Relaxed structures from a DFT study of AlMe2Cl adsorbed on Ir(111), with a quarter layer of O in fcc hollows (2×2)

They can include metastable forms and reference structures, such as a clean host or a free molecule. Learned potentials proposed many of the starting structures, and made any amorphous part.

A slab (AlC2ClH6Ir64O4), relaxed in r2SCAN+rVV10 with the first 32 atoms held:
78
Lattice="10.8437 0 0 -5.4218 9.3909 0 0 0 29" pbc="T T F"
Ir 0 1.565 5
Ir 2.711 1.565 5
Ir 5.422 1.565 5
Ir 8.133 1.565 5
Ir -1.355 3.913 5
Ir 1.355 3.913 5
Ir 4.066 3.913 5
Ir 6.777 3.913 5
Ir -2.711 6.261 5
Ir 0 6.261 5
Ir 2.711 6.261 5
Ir 5.422 6.261 5
Ir -4.066 8.608 5
Ir -1.355 8.608 5
Ir 1.355 8.608 5
Ir 4.066 8.608 5
Ir 1.355 0.783 7.213
Ir 4.066 0.783 7.213
Ir 6.777 0.783 7.213
Ir 9.488 0.783 7.213
Ir 0 3.13 7.213
Ir 2.711 3.13 7.213
Ir 5.422 3.13 7.213
Ir 8.133 3.13 7.213
Ir -1.355 5.478 7.213
Ir 1.355 5.478 7.213
Ir 4.066 5.478 7.213
Ir 6.777 5.478 7.213
Ir -2.711 7.826 7.213
Ir 0 7.826 7.213
Ir 2.711 7.826 7.213
Ir 5.422 7.826 7.213
Ir 5.428 0 9.379
Ir -1.354 2.347 9.383
Ir 6.778 2.347 9.4
Ir 1.361 2.351 9.404
Ir 4.07 2.356 9.409
Ir -2.708 4.691 9.379
Ir -0.001 4.689 9.378
Ir 2.721 4.69 9.387
Ir 5.416 4.688 9.409
Ir -4.062 7.045 9.38
Ir -1.341 7.035 9.417
Ir 1.361 7.048 9.378
Ir 4.066 7.036 9.404
Ir -5.414 9.386 9.378
Ir -2.71 9.386 9.38
Ir 2.712 9.39 9.383
Ir 0.046 1.587 11.632
Ir 2.648 1.579 11.627
Ir 5.483 1.587 11.632
Ir 8.077 1.597 11.638
Ir 1.333 3.841 11.58
Ir 6.789 3.849 11.631
Ir -1.349 3.916 11.559
Ir 4.052 3.921 11.633
Ir -2.659 6.29 11.639
Ir -0.047 6.288 11.6
Ir 2.761 6.316 11.581
Ir 5.378 6.308 11.627
Ir -1.355 8.549 11.639
Ir -4.065 8.607 11.561
Ir 1.356 8.601 11.559
Ir 4.07 8.557 11.633
O 4.063 0.783 12.838
O 9.489 0.782 12.847
O 6.774 5.481 12.838
O 1.399 5.452 12.935
Cl 3.945 3.976 14.049
Al 1.979 5.117 14.654
H 0.731 2.884 14.788
H 3.322 7.293 14.808
C 0.782 3.782 15.412
C 2.54 6.819 15.412
H -0.236 4.174 15.504
H 1.702 7.522 15.464
H 1.096 3.465 16.41
H 2.934 6.713 16.426

A slab (AlC2ClH6Ir64O4), relaxed in r2SCAN+rVV10 with the first 32 atoms held:
78
Lattice="10.8437 0 0 -5.4218 9.3909 0 0 0 29" pbc="T T F"
Ir 0 1.565 5
Ir 2.711 1.565 5
Ir 5.422 1.565 5
Ir 8.133 1.565 5
Ir -1.355 3.913 5
Ir 1.355 3.913 5
Ir 4.066 3.913 5
Ir 6.777 3.913 5
Ir -2.711 6.261 5
Ir 0 6.261 5
Ir 2.711 6.261 5
Ir 5.422 6.261 5
Ir -4.066 8.608 5
Ir -1.355 8.608 5
Ir 1.355 8.608 5
Ir 4.066 8.608 5
Ir 1.355 0.783 7.213
Ir 4.066 0.783 7.213
Ir 6.777 0.783 7.213
Ir 9.488 0.783 7.213
Ir 0 3.13 7.213
Ir 2.711 3.13 7.213
Ir 5.422 3.13 7.213
Ir 8.133 3.13 7.213
Ir -1.355 5.478 7.213
Ir 1.355 5.478 7.213
Ir 4.066 5.478 7.213
Ir 6.777 5.478 7.213
Ir -2.711 7.826 7.213
Ir 0 7.826 7.213
Ir 2.711 7.826 7.213
Ir 5.422 7.826 7.213
Ir 5.428 0 9.379
Ir -1.354 2.347 9.383
Ir 6.778 2.347 9.4
Ir 1.361 2.351 9.403
Ir 4.07 2.356 9.409
Ir -2.708 4.691 9.379
Ir -0.001 4.689 9.378
Ir 2.721 4.69 9.387
Ir 5.417 4.688 9.408
Ir -4.062 7.045 9.38
Ir -1.341 7.035 9.417
Ir 1.361 7.048 9.378
Ir 4.066 7.036 9.403
Ir -5.414 9.386 9.378
Ir -2.71 9.386 9.38
Ir 2.712 9.39 9.383
Ir 0.046 1.587 11.633
Ir 2.648 1.579 11.627
Ir 5.484 1.587 11.632
Ir 8.077 1.597 11.638
Ir 1.333 3.841 11.581
Ir 6.789 3.849 11.631
Ir -1.349 3.916 11.559
Ir 4.052 3.921 11.633
Ir -2.659 6.29 11.639
Ir -0.047 6.288 11.6
Ir 2.762 6.316 11.581
Ir 5.378 6.309 11.627
Ir -1.355 8.548 11.639
Ir -4.064 8.607 11.561
Ir 1.357 8.601 11.559
Ir 4.071 8.557 11.633
O 4.063 0.783 12.837
O 9.489 0.782 12.847
O 6.775 5.481 12.837
O 1.4 5.453 12.934
Cl 3.95 3.982 14.048
Al 1.979 5.115 14.653
H 0.776 2.859 14.806
H 3.318 7.292 14.812
C 0.785 3.775 15.405
H -0.245 4.145 15.445
C 2.535 6.817 15.412
H 1.696 7.519 15.46
H 1.066 3.494 16.424
H 2.925 6.712 16.429

A slab (AlC2ClH6Ir64O4), relaxed in r2SCAN+rVV10 with the first 32 atoms held:
78
Lattice="10.8437 0 0 -5.4218 9.3909 0 0 0 29" pbc="T T F"
Ir 0 1.565 5
Ir 2.711 1.565 5
Ir 5.422 1.565 5
Ir 8.133 1.565 5
Ir -1.355 3.913 5
Ir 1.355 3.913 5
Ir 4.066 3.913 5
Ir 6.777 3.913 5
Ir -2.711 6.261 5
Ir 0 6.261 5
Ir 2.711 6.261 5
Ir 5.422 6.261 5
Ir -4.066 8.608 5
Ir -1.355 8.608 5
Ir 1.355 8.608 5
Ir 4.066 8.608 5
Ir 1.355 0.783 7.213
Ir 4.066 0.783 7.213
Ir 6.777 0.783 7.213
Ir 9.488 0.783 7.213
Ir 0 3.13 7.213
Ir 2.711 3.13 7.213
Ir 5.422 3.13 7.213
Ir 8.133 3.13 7.213
Ir -1.355 5.478 7.213
Ir 1.355 5.478 7.213
Ir 4.066 5.478 7.213
Ir 6.777 5.478 7.213
Ir -2.711 7.826 7.213
Ir 0 7.826 7.213
Ir 2.711 7.826 7.213
Ir 5.422 7.826 7.213
Ir 1.356 2.341 9.403
Ir 4.071 2.349 9.38
Ir 6.791 2.34 9.417
Ir -1.35 2.352 9.378
Ir -2.705 4.695 9.379
Ir 0.001 4.694 9.383
Ir 2.719 4.691 9.378
Ir 5.423 4.691 9.38
Ir -1.355 7.043 9.4
Ir 1.357 7.043 9.383
Ir 4.072 7.047 9.403
Ir -4.062 7.052 9.408
Ir -5.412 9.385 9.387
Ir -2.716 9.383 9.408
Ir 0.003 9.386 9.379
Ir 2.71 9.384 9.378
Ir 0.051 1.621 11.58
Ir 2.667 1.613 11.627
Ir 5.474 1.595 11.639
Ir 8.086 1.593 11.6
Ir -1.354 3.906 11.559
Ir 1.36 3.862 11.633
Ir 4.069 3.912 11.561
Ir 6.778 3.853 11.639
Ir -2.649 6.283 11.631
Ir -0.056 6.293 11.638
Ir 2.757 6.283 11.633
Ir 5.359 6.275 11.627
Ir -1.343 8.544 11.631
Ir 4.044 8.536 11.582
Ir -4.081 8.617 11.633
Ir 1.362 8.611 11.559
O 4.064 0.785 12.837
O 1.357 5.478 12.847
O 6.774 5.479 12.837
O 9.532 0.758 12.934
Cl -4.186 8.675 14.048
Al 10.128 0.449 14.653
H 0.669 2.603 14.777
H 3.454 7.616 14.843
C -0.14 2.164 15.371
H -0.965 2.885 15.373
C 3.509 8.528 15.446
H 2.491 8.923 15.527
H 0.219 2.085 16.401
H 3.821 8.234 16.452

A slab (AlC2ClH6Ir64O4), relaxed in r2SCAN+rVV10 with the first 32 atoms held:
78
Lattice="10.8437 0 0 -5.4218 9.3909 0 0 0 29" pbc="T T F"
Ir 0 1.565 5
Ir 2.711 1.565 5
Ir 5.422 1.565 5
Ir 8.133 1.565 5
Ir -1.355 3.913 5
Ir 1.355 3.913 5
Ir 4.066 3.913 5
Ir 6.777 3.913 5
Ir -2.711 6.261 5
Ir 0 6.261 5
Ir 2.711 6.261 5
Ir 5.422 6.261 5
Ir -4.066 8.608 5
Ir -1.355 8.608 5
Ir 1.355 8.608 5
Ir 4.066 8.608 5
Ir 1.355 0.783 7.213
Ir 4.066 0.783 7.213
Ir 6.777 0.783 7.213
Ir 9.488 0.783 7.213
Ir 0 3.13 7.213
Ir 2.711 3.13 7.213
Ir 5.422 3.13 7.213
Ir 8.133 3.13 7.213
Ir -1.355 5.478 7.213
Ir 1.355 5.478 7.213
Ir 4.066 5.478 7.213
Ir 6.777 5.478 7.213
Ir -2.711 7.826 7.213
Ir 0 7.826 7.213
Ir 2.711 7.826 7.213
Ir 5.422 7.826 7.213
Ir 6.782 2.348 9.391
Ir -1.349 2.351 9.406
Ir 1.358 2.351 9.408
Ir 4.068 2.35 9.378
Ir -2.692 4.684 9.403
Ir 0 4.689 9.408
Ir 2.718 4.693 9.374
Ir 5.422 4.688 9.382
Ir -4.06 7.042 9.38
Ir -1.354 7.039 9.39
Ir 1.357 7.045 9.376
Ir 4.072 7.039 9.391
Ir -5.414 9.388 9.377
Ir -2.713 9.389 9.38
Ir 0.008 9.386 9.376
Ir 2.709 9.387 9.377
Ir 0.075 1.567 11.638
Ir 2.678 1.577 11.629
Ir 5.465 1.593 11.629
Ir 8.04 1.595 11.622
Ir 6.764 3.838 11.627
Ir -1.346 3.903 11.647
Ir 4.069 3.912 11.56
Ir -2.653 6.304 11.627
Ir -0.075 6.321 11.62
Ir 2.779 6.296 11.621
Ir 5.358 6.294 11.629
Ir 4.066 8.528 11.625
Ir -4.065 8.596 11.56
Ir -1.359 8.552 11.631
Ir 1.357 8.605 11.553
Ir 1.382 3.82 11.666
O 9.439 0.766 12.799
O 1.346 5.53 12.792
O 6.777 5.475 12.822
O 4.078 0.773 12.86
Al 0.91 2.818 14.149
Cl -1.214 3.815 14.07
H 0.14 0.282 14.493
H 3.145 3.988 14.67
H 1.863 0.579 14.808
C 0.854 0.996 14.896
C 2.154 3.977 15.135
H 1.811 5.009 15.207
H 0.647 1.124 15.966
H 2.271 3.567 16.144

A slab (AlC2ClH6Ir64O4), relaxed in r2SCAN+rVV10 with the first 32 atoms held:
78
Lattice="10.8437 0 0 -5.4218 9.3909 0 0 0 29" pbc="T T F"
Ir 0 1.565 5
Ir 2.711 1.565 5
Ir 5.422 1.565 5
Ir 8.133 1.565 5
Ir -1.355 3.913 5
Ir 1.355 3.913 5
Ir 4.066 3.913 5
Ir 6.777 3.913 5
Ir -2.711 6.261 5
Ir 0 6.261 5
Ir 2.711 6.261 5
Ir 5.422 6.261 5
Ir -4.066 8.608 5
Ir -1.355 8.608 5
Ir 1.355 8.608 5
Ir 4.066 8.608 5
Ir 1.355 0.783 7.213
Ir 4.066 0.783 7.213
Ir 6.777 0.783 7.213
Ir 9.488 0.783 7.213
Ir 0 3.13 7.213
Ir 2.711 3.13 7.213
Ir 5.422 3.13 7.213
Ir 8.133 3.13 7.213
Ir -1.355 5.478 7.213
Ir 1.355 5.478 7.213
Ir 4.066 5.478 7.213
Ir 6.777 5.478 7.213
Ir -2.711 7.826 7.213
Ir 0 7.826 7.213
Ir 2.711 7.826 7.213
Ir 5.422 7.826 7.213
Ir 5.431 0 9.376
Ir -1.353 2.347 9.381
Ir 1.365 2.344 9.4
Ir 4.074 2.366 9.406
Ir 6.769 2.351 9.43
Ir 0.007 4.688 9.378
Ir 2.726 4.688 9.401
Ir 5.412 4.689 9.429
Ir 8.128 4.681 9.4
Ir -1.343 7.046 9.401
Ir 1.365 7.038 9.386
Ir 4.047 7.043 9.39
Ir 6.78 7.037 9.377
Ir -5.416 9.385 9.38
Ir -2.709 9.386 9.381
Ir 2.713 9.388 9.379
Ir -1.367 3.928 11.55
Ir -2.69 6.279 11.541
Ir 5.452 1.548 11.616
Ir 0.045 1.584 11.629
Ir 2.661 1.567 11.604
Ir 8.104 1.563 11.621
Ir 1.341 3.846 11.618
Ir 6.823 3.883 11.613
Ir -0.046 6.289 11.632
Ir 2.742 6.304 11.628
Ir 5.425 6.298 11.566
Ir -4.064 8.561 11.558
Ir -1.344 8.56 11.629
Ir 1.36 8.604 11.562
Ir 4.07 8.563 11.625
Ir 4.061 3.903 11.76
O 4.049 0.762 12.882
O 9.506 0.781 12.873
O 1.341 5.461 12.857
O 6.808 4.136 13.748
Al 5.345 5.141 13.717
C 3.725 3.681 13.899
H 3.178 2.743 13.959
H 3.082 4.448 14.34
H 8.423 3.076 14.462
H 6.863 2.225 14.569
H 4.565 3.459 14.59
C 7.357 3.197 14.667
Cl 5.135 6.25 15.499
H 7.22 3.592 15.677

A slab (AlC2ClH6Ir64O4), relaxed in r2SCAN+rVV10 with the first 32 atoms held:
78
Lattice="10.8437 0 0 -5.4218 9.3909 0 0 0 29" pbc="T T F"
Ir 0 1.565 5
Ir 2.711 1.565 5
Ir 5.422 1.565 5
Ir 8.133 1.565 5
Ir -1.355 3.913 5
Ir 1.355 3.913 5
Ir 4.066 3.913 5
Ir 6.777 3.913 5
Ir -2.711 6.261 5
Ir 0 6.261 5
Ir 2.711 6.261 5
Ir 5.422 6.261 5
Ir -4.066 8.608 5
Ir -1.355 8.608 5
Ir 1.355 8.608 5
Ir 4.066 8.608 5
Ir 1.355 0.783 7.213
Ir 4.066 0.783 7.213
Ir 6.777 0.783 7.213
Ir 9.488 0.783 7.213
Ir 0 3.13 7.213
Ir 2.711 3.13 7.213
Ir 5.422 3.13 7.213
Ir 8.133 3.13 7.213
Ir -1.355 5.478 7.213
Ir 1.355 5.478 7.213
Ir 4.066 5.478 7.213
Ir 6.777 5.478 7.213
Ir -2.711 7.826 7.213
Ir 0 7.826 7.213
Ir 2.711 7.826 7.213
Ir 5.422 7.826 7.213
Ir -1.349 2.342 9.377
Ir 1.382 2.346 9.389
Ir 4.067 2.344 9.384
Ir 6.774 2.349 9.401
Ir -2.704 4.693 9.379
Ir 0.004 4.691 9.382
Ir 2.718 4.688 9.376
Ir 5.422 4.694 9.379
Ir -1.356 7.041 9.4
Ir 1.36 7.041 9.38
Ir 4.078 7.045 9.428
Ir -4.068 7.061 9.407
Ir -5.406 9.387 9.426
Ir -2.718 9.383 9.403
Ir 0.004 9.384 9.374
Ir 2.727 9.376 9.406
Ir 8.117 1.584 11.546
Ir 1.368 8.618 11.549
Ir 0 1.609 11.574
Ir 2.681 1.603 11.627
Ir 5.471 1.591 11.626
Ir -1.35 3.867 11.553
Ir 1.361 3.871 11.628
Ir 4.07 3.905 11.566
Ir 6.777 3.855 11.63
Ir 2.742 6.249 11.611
Ir 5.39 6.247 11.617
Ir -2.659 6.261 11.606
Ir -0.043 6.282 11.632
Ir -1.341 8.55 11.614
Ir 4.019 8.57 11.615
Ir -4.056 8.599 11.76
O 4.084 0.769 12.86
O 1.345 5.48 12.876
O 6.793 5.458 12.872
Al 0.059 0.388 13.701
O 4.095 8.657 13.761
C -3.712 8.388 13.905
H -3.093 7.494 13.957
H 7.666 0.064 14.295
H 2.415 7.681 14.437
H -3.12 9.193 14.353
H -4.545 8.098 14.574
C 2.921 8.638 14.572
Cl 0.166 1.537 15.468
H 3.224 8.757 15.614

A slab (AlC2ClH6Ir64O4), relaxed in rev-vdW-DF2 with the first 32 atoms held:
78
Lattice="10.9141 0 0 -5.4571 9.4519 0 0 0 29.1885" pbc="T T F"
Ir 0 1.575 5.033
Ir 2.729 1.575 5.033
Ir 5.457 1.575 5.033
Ir 8.186 1.575 5.033
Ir -1.364 3.938 5.033
Ir 1.364 3.938 5.033
Ir 4.092 3.938 5.033
Ir 6.821 3.938 5.033
Ir -2.729 6.302 5.033
Ir 0 6.302 5.033
Ir 2.729 6.302 5.033
Ir 5.457 6.302 5.033
Ir -4.092 8.664 5.033
Ir -1.364 8.664 5.033
Ir 1.364 8.664 5.033
Ir 4.092 8.664 5.033
Ir 1.364 0.788 7.26
Ir 4.092 0.788 7.26
Ir 6.821 0.788 7.26
Ir 9.55 0.788 7.26
Ir 0 3.15 7.26
Ir 2.729 3.15 7.26
Ir 5.457 3.15 7.26
Ir 8.186 3.15 7.26
Ir -1.364 5.514 7.26
Ir 1.364 5.514 7.26
Ir 4.092 5.514 7.26
Ir 6.821 5.514 7.26
Ir -2.729 7.877 7.26
Ir 0 7.877 7.26
Ir 2.729 7.877 7.26
Ir 5.457 7.877 7.26
Ir 5.461 0.001 9.441
Ir 8.187 0 9.444
Ir -1.363 2.362 9.445
Ir -2.727 4.722 9.441
Ir -0.001 4.72 9.44
Ir 2.738 4.721 9.448
Ir -4.09 7.09 9.441
Ir 1.369 7.093 9.44
Ir -5.451 9.448 9.44
Ir -2.728 9.449 9.441
Ir 1.369 2.366 9.472
Ir 4.096 2.373 9.47
Ir 6.822 2.363 9.467
Ir 5.45 4.719 9.47
Ir -1.351 7.082 9.485
Ir 4.093 7.083 9.471
Ir -1.358 3.942 11.633
Ir -4.092 8.664 11.636
Ir 1.365 8.657 11.633
Ir 0.042 1.596 11.706
Ir 2.671 1.584 11.699
Ir 5.514 1.593 11.704
Ir 8.134 1.605 11.712
Ir 1.341 3.874 11.652
Ir 4.078 3.947 11.707
Ir 6.834 3.88 11.704
Ir -2.684 6.329 11.711
Ir -0.043 6.326 11.672
Ir 5.421 6.347 11.698
Ir 2.773 6.354 11.652
Ir -1.366 8.612 11.711
Ir 4.097 8.617 11.705
O 4.091 0.789 12.935
O 9.551 0.787 12.94
O 6.819 5.514 12.935
O 1.411 5.487 13.031
Cl 3.975 4.007 14.134
Al 1.992 5.154 14.77
H 0.769 2.89 14.929
H 3.36 7.333 14.936
C 0.803 3.806 15.541
C 2.565 6.86 15.535
H -0.228 4.19 15.617
H 1.723 7.57 15.584
H 1.12 3.516 16.555
H 2.95 6.738 16.559

A slab (AlC2ClH6Ir64O4), relaxed in vdW-DF2 with the first 32 atoms held:
78
Lattice="11.2731 0 0 -5.6365 9.7628 0 0 0 30.1484" pbc="T T F"
Ir 0 1.627 5.198
Ir 2.818 1.627 5.198
Ir 5.637 1.627 5.198
Ir 8.455 1.627 5.198
Ir -1.409 4.068 5.198
Ir 1.409 4.068 5.198
Ir 4.227 4.068 5.198
Ir 7.045 4.068 5.198
Ir -2.818 6.509 5.198
Ir 0 6.509 5.198
Ir 2.818 6.509 5.198
Ir 5.637 6.509 5.198
Ir -4.227 8.949 5.198
Ir -1.409 8.949 5.198
Ir 1.409 8.949 5.198
Ir 4.227 8.949 5.198
Ir 1.409 0.814 7.499
Ir 4.227 0.814 7.499
Ir 7.045 0.814 7.499
Ir 9.864 0.814 7.499
Ir 0 3.254 7.499
Ir 2.818 3.254 7.499
Ir 5.637 3.254 7.499
Ir 8.455 3.254 7.499
Ir -1.409 5.695 7.499
Ir 1.409 5.695 7.499
Ir 4.227 5.695 7.499
Ir 7.045 5.695 7.499
Ir -2.818 8.136 7.499
Ir 0 8.136 7.499
Ir 2.818 8.136 7.499
Ir 5.637 8.136 7.499
Ir 5.641 0 9.74
Ir 8.455 0.001 9.743
Ir 9.863 2.439 9.744
Ir -2.816 4.878 9.74
Ir -0.002 4.878 9.74
Ir 2.828 4.876 9.748
Ir -4.225 7.323 9.743
Ir 1.411 7.326 9.74
Ir -5.628 9.758 9.738
Ir -2.818 9.76 9.744
Ir 1.41 2.446 9.768
Ir 7.042 2.443 9.77
Ir 4.229 2.451 9.777
Ir 5.629 4.875 9.777
Ir -1.397 7.315 9.785
Ir 4.223 7.318 9.767
Ir 1.38 3.961 12.043
Ir -1.402 4.072 12.005
Ir 2.896 6.587 12.044
Ir -4.222 8.946 12.004
Ir 1.409 8.941 12.005
Ir 0.072 1.671 12.112
Ir 2.702 1.67 12.102
Ir 5.739 1.672 12.11
Ir 8.365 1.679 12.12
Ir 7.058 3.957 12.11
Ir 4.208 4.079 12.087
Ir -2.717 6.558 12.123
Ir -0.079 6.554 12.094
Ir 5.542 6.587 12.102
Ir -1.401 8.836 12.123
Ir 4.225 8.865 12.112
O 4.214 0.814 13.228
O 7.039 5.707 13.228
O 9.866 0.812 13.274
O 1.466 5.662 13.386
Cl 4.016 4.19 14.641
Al 1.975 5.364 15.175
H 0.737 3.097 15.402
H 3.315 7.569 15.418
C 0.74 4.043 15.952
H -0.287 4.426 15.952
C 2.494 7.092 15.961
H 1.649 7.789 15.957
H 1.001 3.818 16.991
H 2.813 6.975 17.002

A slab (AlC2ClH6Ir64O4), relaxed in rev-vdW-DF2 with the first 32 atoms held:
78
Lattice="10.9141 0 0 -5.4571 9.4519 0 0 0 29.1885" pbc="T T F"
Ir 0 1.575 5.033
Ir 2.729 1.575 5.033
Ir 5.457 1.575 5.033
Ir 8.186 1.575 5.033
Ir -1.364 3.938 5.033
Ir 1.364 3.938 5.033
Ir 4.092 3.938 5.033
Ir 6.821 3.938 5.033
Ir -2.729 6.302 5.033
Ir 0 6.302 5.033
Ir 2.729 6.302 5.033
Ir 5.457 6.302 5.033
Ir -4.092 8.664 5.033
Ir -1.364 8.664 5.033
Ir 1.364 8.664 5.033
Ir 4.092 8.664 5.033
Ir 1.364 0.788 7.26
Ir 4.092 0.788 7.26
Ir 6.821 0.788 7.26
Ir 9.55 0.788 7.26
Ir 0 3.15 7.26
Ir 2.729 3.15 7.26
Ir 5.457 3.15 7.26
Ir 8.186 3.15 7.26
Ir -1.364 5.514 7.26
Ir 1.364 5.514 7.26
Ir 4.092 5.514 7.26
Ir 6.821 5.514 7.26
Ir -2.729 7.877 7.26
Ir 0 7.877 7.26
Ir 2.729 7.877 7.26
Ir 5.457 7.877 7.26
Ir -1.359 2.358 9.437
Ir 4.093 2.359 9.446
Ir -2.723 4.724 9.44
Ir 0.004 4.722 9.443
Ir 2.735 4.721 9.439
Ir 5.458 4.726 9.442
Ir 1.368 7.086 9.441
Ir 0.003 9.446 9.435
Ir 1.39 2.362 9.456
Ir 6.815 2.365 9.465
Ir -4.095 7.108 9.469
Ir -1.365 7.087 9.466
Ir 4.104 7.091 9.493
Ir -5.442 9.447 9.487
Ir -2.737 9.444 9.465
Ir 2.746 9.438 9.466
Ir -0.003 1.62 11.647
Ir 8.17 1.593 11.623
Ir -1.36 3.893 11.628
Ir 4.096 3.932 11.64
Ir 1.376 8.675 11.623
Ir 2.705 1.611 11.698
Ir 5.501 1.6 11.698
Ir 1.369 3.899 11.7
Ir 6.82 3.883 11.702
Ir -2.679 6.299 11.677
Ir -0.04 6.321 11.705
Ir 2.756 6.291 11.684
Ir 5.429 6.286 11.689
Ir -1.348 8.611 11.684
Ir 4.045 8.628 11.691
Ir -4.081 8.656 11.832
O 4.111 0.772 12.954
O 1.354 5.515 12.966
O 6.839 5.492 12.962
Al 0.068 0.411 13.792
O 4.142 8.718 13.861
H -3.1 7.543 14.033
C -3.727 8.442 13.984
H 7.736 0.064 14.411
H -3.133 9.253 14.436
H 2.471 7.733 14.577
H -4.566 8.145 14.655
C 2.973 8.705 14.691
Cl 0.203 1.554 15.575
H 3.292 8.844 15.735

A slab (AlC2ClH6Ir64O4), relaxed in vdW-DF2 with the first 32 atoms held:
78
Lattice="11.2731 0 0 -5.6365 9.7628 0 0 0 30.1484" pbc="T T F"
Ir 0 1.627 5.198
Ir 2.818 1.627 5.198
Ir 5.637 1.627 5.198
Ir 8.455 1.627 5.198
Ir -1.409 4.068 5.198
Ir 1.409 4.068 5.198
Ir 4.227 4.068 5.198
Ir 7.045 4.068 5.198
Ir -2.818 6.509 5.198
Ir 0 6.509 5.198
Ir 2.818 6.509 5.198
Ir 5.637 6.509 5.198
Ir -4.227 8.949 5.198
Ir -1.409 8.949 5.198
Ir 1.409 8.949 5.198
Ir 4.227 8.949 5.198
Ir 1.409 0.814 7.499
Ir 4.227 0.814 7.499
Ir 7.045 0.814 7.499
Ir 9.864 0.814 7.499
Ir 0 3.254 7.499
Ir 2.818 3.254 7.499
Ir 5.637 3.254 7.499
Ir 8.455 3.254 7.499
Ir -1.409 5.695 7.499
Ir 1.409 5.695 7.499
Ir 4.227 5.695 7.499
Ir 7.045 5.695 7.499
Ir -2.818 8.136 7.499
Ir 0 8.136 7.499
Ir 2.818 8.136 7.499
Ir 5.637 8.136 7.499
Ir -1.402 2.432 9.737
Ir -2.813 4.88 9.742
Ir 0.004 4.879 9.744
Ir 2.827 4.875 9.739
Ir 5.636 4.887 9.747
Ir 1.41 7.317 9.741
Ir 0 9.755 9.736
Ir 1.436 2.442 9.75
Ir 4.224 2.434 9.753
Ir 7.032 2.447 9.763
Ir -4.231 7.343 9.775
Ir -1.417 7.322 9.765
Ir 4.238 7.331 9.801
Ir 2.835 9.748 9.765
Ir -5.613 9.758 9.789
Ir -2.829 9.755 9.772
Ir 8.436 1.648 11.993
Ir -0.005 1.667 12.045
Ir -1.403 4.008 12
Ir 4.233 4.053 12.014
Ir 1.42 8.962 11.99
Ir 2.734 1.695 12.098
Ir 5.741 1.674 12.107
Ir 7.052 3.949 12.114
Ir 1.404 3.977 12.107
Ir -2.728 6.531 12.078
Ir -0.082 6.547 12.111
Ir 2.886 6.511 12.091
Ir 5.548 6.526 12.094
Ir -1.402 8.835 12.091
Ir 4.163 8.902 12.072
Ir -4.23 8.952 12.314
O 4.246 0.797 13.248
O 1.39 5.698 13.294
O 7.061 5.671 13.264
Al 0.049 0.441 14.231
O 4.293 9.086 14.344
H -3.439 7.667 14.536
C -3.844 8.674 14.511
H -3.094 9.375 14.875
H 8.057 0.039 14.988
H 2.689 8.043 15.155
H -4.669 8.606 15.241
C 3.149 9.028 15.244
Cl 0.309 1.631 15.992
H 3.509 9.184 16.262

A slab (Ir64O4), relaxed in r2SCAN+rVV10 with the first 32 atoms held:
68
Lattice="10.8437 0 0 -5.4218 9.3909 0 0 0 25" pbc="T T F"
Ir 0 1.565 5
Ir 2.711 1.565 5
Ir 5.422 1.565 5
Ir 8.133 1.565 5
Ir -1.355 3.913 5
Ir 1.355 3.913 5
Ir 4.066 3.913 5
Ir 6.777 3.913 5
Ir -2.711 6.261 5
Ir 0 6.261 5
Ir 2.711 6.261 5
Ir 5.422 6.261 5
Ir -4.066 8.608 5
Ir -1.355 8.608 5
Ir 1.355 8.608 5
Ir 4.066 8.608 5
Ir 1.355 0.783 7.213
Ir 4.066 0.783 7.213
Ir 6.777 0.783 7.213
Ir 9.488 0.783 7.213
Ir 0 3.13 7.213
Ir 2.711 3.13 7.213
Ir 5.422 3.13 7.213
Ir 8.133 3.13 7.213
Ir -1.355 5.478 7.213
Ir 1.355 5.478 7.213
Ir 4.066 5.478 7.213
Ir 6.777 5.478 7.213
Ir -2.711 7.826 7.213
Ir 0 7.826 7.213
Ir 2.711 7.826 7.213
Ir 5.422 7.826 7.213
Ir 4.079 2.343 9.375
Ir 6.778 2.345 9.422
Ir 9.484 2.345 9.399
Ir 1.372 2.353 9.397
Ir -2.705 4.693 9.381
Ir 0.001 4.694 9.381
Ir 2.72 4.698 9.371
Ir 5.427 4.695 9.388
Ir -4.059 7.043 9.38
Ir -1.352 7.039 9.405
Ir 4.069 7.037 9.416
Ir 1.36 7.05 9.399
Ir -2.708 9.385 9.387
Ir 0.013 9.385 9.395
Ir 2.708 9.386 9.353
Ir 5.421 9.38 9.39
Ir 0.042 1.59 11.548
Ir 2.673 1.594 11.63
Ir 5.424 1.613 11.617
Ir 8.142 1.597 11.628
Ir -1.351 3.876 11.56
Ir 1.367 3.872 11.626
Ir 4.072 3.915 11.567
Ir 6.779 3.87 11.625
Ir 2.75 6.235 11.615
Ir -2.66 6.291 11.635
Ir -0.045 6.295 11.633
Ir 5.384 6.288 11.631
Ir -4.099 8.629 11.563
Ir -1.357 8.554 11.63
Ir 1.383 8.62 11.608
Ir 4.091 8.598 11.626
O 8.159 0.022 12.912
O 4.055 0.768 12.869
O 1.337 5.474 12.874
O 6.791 5.484 12.865
